Relaxed structures: Cu10Sn3 with Bi on 1 of 6 Sn sites

The cell and atoms relaxed within their starting symmetry. The learned potential PET-MAD chose the sites of any additives.

The crystal (BiCu20Sn5), relaxed in r2SCAN:
26
Lattice="7.3271 0.036 -0.0004 -3.6323 6.2989 0.0004 -0.0005 0.0003 7.932" pbc="T T T"
Cu 0.002 4.205 0.418
Cu 4.761 0.133 0.49
Cu 1.506 2.068 0.474
Cu 4.736 4.109 0.511
Bi -0.956 1.935 1.836
Cu 3.657 2.096 1.835
Sn 2.389 4.428 1.835
Sn -1.422 6.138 1.835
Cu 4.759 0.133 3.18
Cu 1.506 2.068 3.195
Cu 4.735 4.11 3.16
Cu 0.001 4.205 3.253
Cu 7.322 0.043 3.969
Cu 3.718 2.128 4.436
Cu -1.097 2.302 4.537
Cu 2.278 4.246 4.477
Cu -1.122 6.161 4.482
Sn 5.105 0.184 5.801
Sn 1.275 1.908 5.801
Cu 0.037 4.262 5.801
Sn 4.691 4.355 5.801
Cu -1.095 2.301 7.067
Cu 2.278 4.245 7.125
Cu -1.121 6.161 7.12
Cu 3.719 2.129 7.166
Cu -0.005 0.006 7.634
